Relaxed surfaces of Cr3Al7Te14 (R-3)

Miller indices refer to the conventional cell with roughly a = 10.9 Å, c = 42.1 Å. A slab's termination, or an adsorbate's site, needn't be the most stable one. Unless it was free, the lattice is the bulk crystal's, which may come from another functional.

A (0001) slab (14 Al, 6 Cr and 28 Te atoms, net moment 22 μB), relaxed in r2SCAN+rVV10:
48
Lattice="10.9289 0 0 -5.4645 9.4647 0 0 0 24.7429" pbc="T T F"
Te 7.029 1.355 7.143
Te 3.123 2.7 7.143
Te 6.241 5.41 7.143
Te 0 0 7.212
Te -0.784 4.066 7.164
Te 2.335 6.753 7.164
Te -1.551 8.11 7.164
Al 4.692 0.908 8.358
Al 0.793 2.285 8.407
Al 7.796 3.609 8.358
Al 3.905 4.947 8.358
Al 0 6.31 8.386
Al -3.883 7.635 8.407
Al 3.089 9.009 8.407
Te 4.718 0.896 10.927
Te 0.761 2.17 10.931
Te 7.794 3.638 10.927
Te 3.881 4.931 10.927
Te -3.966 7.72 10.931
Te 3.205 9.039 10.931
Te 0 6.31 10.962
Cr 7.093 1.346 12.367
Cr 3.083 2.649 12.367
Cr -0.753 3.995 12.376
Cr 6.217 5.47 12.367
Cr 2.381 6.815 12.376
Cr -1.629 8.119 12.376
Te 2.26 0.426 13.812
Te 9.43 1.744 13.812
Te 5.464 3.155 13.781
Te 1.583 4.534 13.816
Te -2.33 5.827 13.816
Te 4.703 7.295 13.812
Te 0.746 8.569 13.816
Al 2.375 0.455 16.336
Al 9.347 1.829 16.336
Al 4.671 7.18 16.336
Al 5.464 3.155 16.357
Al 1.559 4.517 16.385
Al -2.332 5.856 16.385
Al 0.773 8.556 16.385
Te 0 0 17.531
Te 7.016 1.354 17.579
Te 3.129 2.712 17.579
Te -0.777 4.055 17.6
Te 6.248 5.399 17.579
Te 2.341 6.765 17.6
Te -1.565 8.11 17.6
